Relaxed crystal structures

Sr2MgO2(SO4) (Pmma), relaxed in r2SCAN:
{"group": "Pmma", "cell": {"a": 8.299, "b": 7.403, "c": 4.222}, "sites": [["Sr", "4g", 0, 0.2101, 0], ["Mg", "2e", 0.25, 0, 0.4868], ["S", "2f", 0.25, 0.5, 0.5566], ["O", "2c", 0, 0, 0.5], ["O", "2e", 0.25, 0, 0.9825], ["O", "4j", 0.1051, 0.5, 0.7571], ["O", "4k", 0.25, 0.3325, 0.3614]]}

Sr2MgO2(SO4) (P-1), relaxed in r2SCAN:
{"group": "P-1", "cell": {"a": 4.034, "b": 8.784, "c": 8.299, "alpha": 117.08, "beta": 89.64, "gamma": 89.63}, "sites": [["Mg", "2i", 0.7579, 0.1106, 0.9996], ["Sr", "2i", 0.2466, 0.4384, 0.1646], ["Sr", "2i", 0.2865, 0.1567, 0.7262], ["S", "2i", -0.0056, 0.2196, 0.4165], ["O", "2i", 0.2606, 0.114, 0.9874], ["O", "2i", 0.7563, 0.3331, 0.9473], ["O", "2i", 0.8198, 0.2731, 0.295], ["O", "2i", 0.2052, 0.0666, 0.3108], ["O", "2i", 0.1848, 0.3631, 0.553], ["O", "2i", 0.7621, 0.1659, 0.5214]]}

Sr2MgO2(SO4) (Cmme), relaxed in r2SCAN:
{"group": "Cmme", "cell": {"a": 8.287, "b": 14.868, "c": 4.219}, "sites": [["Mg", "4c", 0, 0, 0], ["Sr", "8k", 0.25, 0.105, 0.5], ["S", "4g", 0, 0.25, 0.0601], ["O", "4a", 0.25, 0, 0], ["O", "4d", 0, 0, 0.5], ["O", "8n", 0.1452, 0.25, 0.2606], ["O", "8m", 0, 0.1664, 0.8658]]}

Sr2MgO2(SO4) (P21), relaxed in r2SCAN:
{"group": "P2_1", "cell": {"a": 4.028, "b": 5.776, "c": 12.011, "beta": 97.57}, "sites": [["Mg", "2a", 0.0411, 0.01, 0.1129], ["Sr", "2a", 0.5362, 0.5299, 0.0792], ["Sr", "2a", 0.6312, 0.9199, 0.3556], ["S", "2a", 0.2213, 0.4052, 0.3584], ["O", "2a", 0.0083, 0.2785, 0.0138], ["O", "2a", 0.5573, 0.9515, 0.1517], ["O", "2a", 0.0354, 0.2089, 0.2977], ["O", "2a", 0.0139, 0.5658, 0.4145], ["O", "2a", 0.3765, 0.5403, 0.2742], ["O", "2a", 0.472, 0.2992, 0.4441]]}

Sr2MgO2(SO4) (Pca21), relaxed in r2SCAN:
{"group": "Pca2_1", "cell": {"a": 13.201, "b": 7.731, "c": 5.717}, "sites": [["Sr", "4a", 0.0872, 0.1132, 0], ["Sr", "4a", 0.114, 0.6486, 0.064], ["Mg", "4a", 0.1862, 0.9248, 0.5014], ["S", "4a", 0.1441, 0.3656, 0.5158], ["O", "4a", 0.0672, 0.3442, 0.3265], ["O", "4a", 0.0702, 0.8966, 0.3053], ["O", "4a", 0.0893, 0.3987, 0.7375], ["O", "4a", 0.1888, 0.8769, 0.8318], ["O", "4a", 0.2043, 0.204, 0.5391], ["O", "4a", 0.2091, 0.5131, 0.4533]]}
